Relaxed structures from a DFT study of atomic H adsorbed on β-Si3N4(0001) with 6.0 Cl and 6.0 NH per nm²

They can include metastable forms and reference structures, such as a clean host or a free molecule. Learned potentials proposed many of the starting structures, and made any amorphous part.

A slab (Cl9H28N60Si45, net moment 1 μB), relaxed in r2SCAN+rVV10 with the first 60 atoms held:
142
Lattice="13.1581 0 0 -6.5791 11.3953 0 0 0 26" pbc="T T F"
H 10.907 0.976 5
H 6.859 1.361 5
H 1.971 1.461 5
H 4.328 4.775 5
H 0.28 5.159 5
H 8.55 5.26 5
H -2.251 8.573 5
H 6.859 8.957 5
H 1.971 9.058 5
H 4.546 1.866 5.36
H -0.657 2.727 5.36
H 9.268 3.005 5.359
H -2.033 5.664 5.36
H 5.922 6.525 5.36
H 2.689 6.803 5.359
H 4.546 9.463 5.36
H -0.657 10.323 5.36
H -3.89 10.602 5.359
N 8.772 0 6.197
Si 10.487 0.212 6.197
Si 7.731 1.379 6.197
Si 1.52 2.207 6.197
N -0.203 2.392 6.197
N 4.609 2.426 6.197
N 8.752 2.779 6.197
N 2.193 3.798 6.197
Si 3.908 4.011 6.197
Si 1.152 5.177 6.197
Si 8.099 6.006 6.197
N -1.97 6.225 6.197
N 6.376 6.191 6.197
N 2.173 6.577 6.197
N -4.386 7.597 6.197
Si -2.672 7.809 6.197
Si 7.731 8.975 6.197
Si 1.52 9.804 6.197
N -0.203 9.989 6.197
N 4.609 10.023 6.197
N -4.406 10.375 6.197
N 4.386 0 7.649
N 10.985 1.02 7.649
N 1.97 1.372 7.649
N 6.782 1.406 7.649
Si 5.059 1.591 7.649
Si -1.152 2.42 7.649
Si 9.251 3.586 7.649
N -2.193 3.799 7.649
N 4.406 4.818 7.649
N 0.203 5.205 7.649
N 8.549 5.171 7.649
Si -1.52 5.389 7.649
Si 5.427 6.218 7.649
Si 2.672 7.384 7.649
N 4.386 7.597 7.649
N -2.173 8.617 7.649
N 1.97 8.969 7.649
N 6.782 9.003 7.649
Si 5.059 9.188 7.649
Si -1.152 10.017 7.649
Si -3.908 11.183 7.649
N 8.768 0.004 9.103
Si 10.487 0.203 9.1
Si 7.734 1.385 9.098
Si 1.506 2.209 9.096
N -0.217 2.389 9.099
N 4.609 2.409 9.104
N 8.751 2.791 9.098
N 2.19 3.794 9.11
Si 3.909 4.004 9.099
Si 1.156 5.185 9.1
Si 8.092 6.007 9.098
N -1.956 6.225 9.099
N 6.366 6.18 9.096
N 2.178 6.587 9.099
N 8.772 7.593 9.094
Si -2.679 7.804 9.096
Si 7.732 8.973 9.1
Si 1.517 9.807 9.099
N -0.218 9.978 9.103
N 4.601 10.012 9.1
N -4.389 10.38 9.097
N 4.389 4.828 10.546
N 8.569 5.185 10.55
N 1.997 8.985 10.547
N 6.792 9.008 10.507
Si -3.907 11.2 10.526
N 10.966 1.025 10.553
N 1.963 1.371 10.563
N 6.78 1.377 10.551
Si 5.067 1.587 10.568
Si -1.167 2.413 10.558
Si 9.245 3.597 10.558
N -2.194 3.801 10.648
N 0.204 5.197 10.552
Si -1.513 5.39 10.558
Si 5.425 6.214 10.558
Si 2.684 7.4 10.555
N 4.395 7.598 10.648
N -2.237 8.646 10.559
Si 5.096 9.186 10.562
Si -1.156 9.999 10.564
N -2.204 11.383 10.682
N -0.141 2.394 11.921
N 4.565 2.483 11.924
N 8.714 2.721 11.918
N 6.437 6.152 11.929
N -2.008 6.286 11.922
N 2.143 6.544 11.924
N -0.129 9.978 11.918
Si 10.482 0.213 12.005
Si 7.742 1.342 11.99
Si 1.54 2.267 11.99
N 2.196 3.828 12.046
Si 3.893 4.034 11.994
Si 1.154 5.182 11.993
Si 8.122 6.022 11.996
Si -2.731 7.808 11.991
Si 1.552 9.811 11.996
N 4.642 10.088 11.95
N -4.555 10.367 11.999
N 8.742 7.612 12.066
N 2.208 11.387 12.054
Si 7.487 8.824 12.167
H -5.161 11.04 12.48
H -3.812 10.254 12.698
H 4.604 1.974 12.798
H -0.6 2.66 12.784
H 9.157 2.994 12.786
H -2.018 5.754 12.784
H 5.988 6.46 12.783
H 2.599 6.812 12.787
H 4.791 9.605 12.831
H -0.586 10.211 12.79
Cl 10.966 1.116 13.799
Cl 6.723 1.331 13.788
Cl 2.042 1.398 13.799
Cl 4.383 4.892 13.803
Cl 8.653 5.139 13.79
Cl 0.143 5.16 13.794
Cl -2.225 8.755 13.761
Cl 2.05 8.95 13.802
Cl 7.376 9.304 14.41

A slab (Cl9H28N60Si45, net moment 1 μB), relaxed in r2SCAN+rVV10 with the first 60 atoms held:
142
Lattice="13.1581 0 0 -6.5791 11.3953 0 0 0 26" pbc="T T F"
H 10.907 0.976 5
H 6.859 1.361 5
H 1.971 1.461 5
H 4.328 4.775 5
H 0.28 5.159 5
H 8.55 5.26 5
H -2.251 8.573 5
H 6.859 8.957 5
H 1.971 9.058 5
H 4.546 1.866 5.36
H -0.657 2.727 5.36
H 9.268 3.005 5.359
H -2.033 5.664 5.36
H 5.922 6.525 5.36
H 2.689 6.803 5.359
H 4.546 9.463 5.36
H -0.657 10.323 5.36
H -3.89 10.602 5.359
N 8.772 0 6.197
Si 10.487 0.212 6.197
Si 7.731 1.379 6.197
Si 1.52 2.207 6.197
N -0.203 2.392 6.197
N 4.609 2.426 6.197
N 8.752 2.779 6.197
N 2.193 3.798 6.197
Si 3.908 4.011 6.197
Si 1.152 5.177 6.197
Si 8.099 6.006 6.197
N -1.97 6.225 6.197
N 6.376 6.191 6.197
N 2.173 6.577 6.197
N -4.386 7.597 6.197
Si -2.672 7.809 6.197
Si 7.731 8.975 6.197
Si 1.52 9.804 6.197
N -0.203 9.989 6.197
N 4.609 10.023 6.197
N -4.406 10.375 6.197
N 4.386 0 7.649
N 10.985 1.02 7.649
N 1.97 1.372 7.649
N 6.782 1.406 7.649
Si 5.059 1.591 7.649
Si -1.152 2.42 7.649
Si 9.251 3.586 7.649
N -2.193 3.799 7.649
N 4.406 4.818 7.649
N 0.203 5.205 7.649
N 8.549 5.171 7.649
Si -1.52 5.389 7.649
Si 5.427 6.218 7.649
Si 2.672 7.384 7.649
N 4.386 7.597 7.649
N -2.173 8.617 7.649
N 1.97 8.969 7.649
N 6.782 9.003 7.649
Si 5.059 9.188 7.649
Si -1.152 10.017 7.649
Si -3.908 11.183 7.649
N 8.769 0.005 9.11
Si 10.491 0.205 9.1
Si 7.739 1.39 9.096
Si 1.519 2.217 9.096
N -0.21 2.38 9.099
N 4.604 2.409 9.097
N 8.756 2.792 9.099
N 2.189 3.801 9.094
Si 3.905 4.01 9.101
Si 1.156 5.183 9.098
Si 8.09 6.011 9.1
N -1.958 6.219 9.099
N 6.37 6.203 9.1
N 2.169 6.591 9.096
N -4.381 7.599 9.102
Si -2.668 7.804 9.098
Si 7.735 8.976 9.099
Si 1.513 9.806 9.099
N -0.218 9.997 9.104
N 4.615 10.014 9.099
N -4.408 10.393 9.103
Si 5.073 1.582 10.526
N 4.405 4.808 10.507
N 1.986 8.979 10.546
N 6.782 8.971 10.547
N 10.977 1.024 10.553
N 2.027 1.413 10.559
N 6.785 1.414 10.563
Si -1.155 2.414 10.559
Si 9.252 3.603 10.558
N -2.19 3.799 10.649
N 0.206 5.181 10.55
N 8.562 5.184 10.553
Si -1.507 5.389 10.559
Si 5.408 6.188 10.562
Si 2.669 7.389 10.558
N 4.383 7.589 10.648
N -2.198 8.634 10.551
Si 5.066 9.17 10.555
Si -1.16 10.012 10.568
Si -3.922 11.196 10.564
N 4.38 0.016 10.682
N -0.131 2.394 11.923
N 8.723 2.723 11.921
N -2 6.288 11.918
N 2.109 6.543 11.929
N -0.132 9.999 11.924
N 4.595 10.066 11.924
N -4.454 10.317 11.918
Si 10.489 0.209 11.993
Si 7.772 1.331 11.989
Si 1.549 2.259 11.991
N 4.676 2.559 11.998
Si 1.154 5.149 11.996
Si 8.101 6.009 12.005
N 6.415 6.13 11.95
Si -2.709 7.818 11.99
Si 7.72 8.943 11.996
Si 1.546 9.805 11.994
N 2.217 11.378 12.046
N 2.222 3.817 12.066
N 8.757 7.588 12.053
Si 3.9 4.297 12.167
H 5.56 2.741 12.483
H 4.203 1.972 12.695
H -0.587 2.668 12.785
H 9.182 2.988 12.784
H -1.982 5.768 12.787
H 5.924 6.244 12.831
H 2.606 6.773 12.782
H 4.601 9.539 12.788
H -0.593 10.22 12.798
H -4.025 10.597 12.791
Cl 10.975 1.095 13.794
Cl 2.119 1.348 13.76
Cl 6.767 1.334 13.798
Cl 0.124 5.13 13.79
Cl 8.642 5.14 13.799
Cl -2.21 8.708 13.788
Cl 6.725 8.94 13.802
Cl 2.046 8.952 13.802
Cl 4.378 4.155 14.409

A slab (Cl9H28N60Si45, net moment 1 μB), relaxed in r2SCAN+rVV10 with the first 60 atoms held:
142
Lattice="13.1581 0 0 -6.5791 11.3953 0 0 0 26" pbc="T T F"
H 10.907 0.976 5
H 6.859 1.361 5
H 1.971 1.461 5
H 4.328 4.775 5
H 0.28 5.159 5
H 8.55 5.26 5
H -2.251 8.573 5
H 6.859 8.957 5
H 1.971 9.058 5
H 4.546 1.866 5.36
H -0.657 2.727 5.36
H 9.268 3.005 5.359
H -2.033 5.664 5.36
H 5.922 6.525 5.36
H 2.689 6.803 5.359
H 4.546 9.463 5.36
H -0.657 10.323 5.36
H -3.89 10.602 5.359
N 8.772 0 6.197
Si 10.487 0.212 6.197
Si 7.731 1.379 6.197
Si 1.52 2.207 6.197
N -0.203 2.392 6.197
N 4.609 2.426 6.197
N 8.752 2.779 6.197
N 2.193 3.798 6.197
Si 3.908 4.011 6.197
Si 1.152 5.177 6.197
Si 8.099 6.006 6.197
N -1.97 6.225 6.197
N 6.376 6.191 6.197
N 2.173 6.577 6.197
N -4.386 7.597 6.197
Si -2.672 7.809 6.197
Si 7.731 8.975 6.197
Si 1.52 9.804 6.197
N -0.203 9.989 6.197
N 4.609 10.023 6.197
N -4.406 10.375 6.197
N 4.386 0 7.649
N 10.985 1.02 7.649
N 1.97 1.372 7.649
N 6.782 1.406 7.649
Si 5.059 1.591 7.649
Si -1.152 2.42 7.649
Si 9.251 3.586 7.649
N -2.193 3.799 7.649
N 4.406 4.818 7.649
N 0.203 5.205 7.649
N 8.549 5.171 7.649
Si -1.52 5.389 7.649
Si 5.427 6.218 7.649
Si 2.672 7.384 7.649
N 4.386 7.597 7.649
N -2.173 8.617 7.649
N 1.97 8.969 7.649
N 6.782 9.003 7.649
Si 5.059 9.188 7.649
Si -1.152 10.017 7.649
Si -3.908 11.183 7.649
N 8.771 0 9.105
Si 10.488 0.205 9.098
Si 7.735 1.384 9.099
Si 1.513 2.209 9.099
N -0.214 2.388 9.096
N 4.618 2.418 9.099
N 8.754 2.789 9.096
N 2.193 3.798 9.105
Si 3.91 4.003 9.099
Si 1.158 5.182 9.098
Si 8.091 6.009 9.098
N -1.961 6.218 9.096
N 6.364 6.188 9.098
N 2.177 6.588 9.098
N -4.386 7.598 9.105
Si -2.669 7.803 9.099
Si 7.736 8.982 9.099
Si 1.512 9.806 9.099
N -0.215 9.985 9.099
N 4.617 10.015 9.098
N -4.404 10.388 9.099
N 10.968 1.024 10.549
N 0.208 5.189 10.549
N 8.56 5.183 10.549
N 4.386 0 10.646
N 1.979 1.383 10.554
N 6.787 1.393 10.554
Si 5.07 1.587 10.559
Si -1.164 2.413 10.552
Si 9.25 3.599 10.552
N -2.193 3.799 10.635
N 4.391 4.821 10.553
Si -1.508 5.383 10.552
Si 5.418 6.21 10.558
Si 2.669 7.396 10.558
N 4.386 7.597 10.648
N -2.187 8.619 10.554
N 1.979 8.98 10.553
N 6.787 8.989 10.553
Si 5.07 9.184 10.558
Si -1.161 10.009 10.559
Si -3.91 11.194 10.559
N -0.149 2.402 11.916
N 4.574 2.474 11.927
N 8.734 2.726 11.916
N 6.437 6.191 11.922
N -2.006 6.267 11.916
N 2.143 6.523 11.922
N -0.145 9.994 11.927
N 4.577 10.077 11.922
N -4.431 10.322 11.927
Si 10.465 0.22 11.992
Si 7.742 1.363 11.993
Si 1.527 2.225 11.993
Si 3.885 4.015 11.995
Si 1.155 5.155 11.993
Si 8.116 6.02 11.992
Si -2.691 7.807 11.993
Si 7.738 8.954 11.995
Si 1.535 9.822 11.995
N 8.772 0.001 12.06
N 2.192 3.798 12.061
N -4.385 7.596 12.06
H 4.559 1.936 12.785
H -0.608 2.66 12.781
H 9.187 2.995 12.78
H -2 5.74 12.78
H 5.981 6.456 12.786
H 2.601 6.786 12.786
H 4.576 9.549 12.786
H -0.603 10.274 12.786
H -3.96 10.579 12.786
Cl 10.969 1.098 13.796
Cl 1.988 1.36 13.811
Cl 6.762 1.398 13.811
Cl 4.386 4.897 13.797
Cl 8.624 5.145 13.796
Cl 0.143 5.152 13.796
Cl -2.172 8.639 13.812
Cl 2.047 8.946 13.797
Cl 6.724 8.947 13.797
H 4.388 0.001 13.875
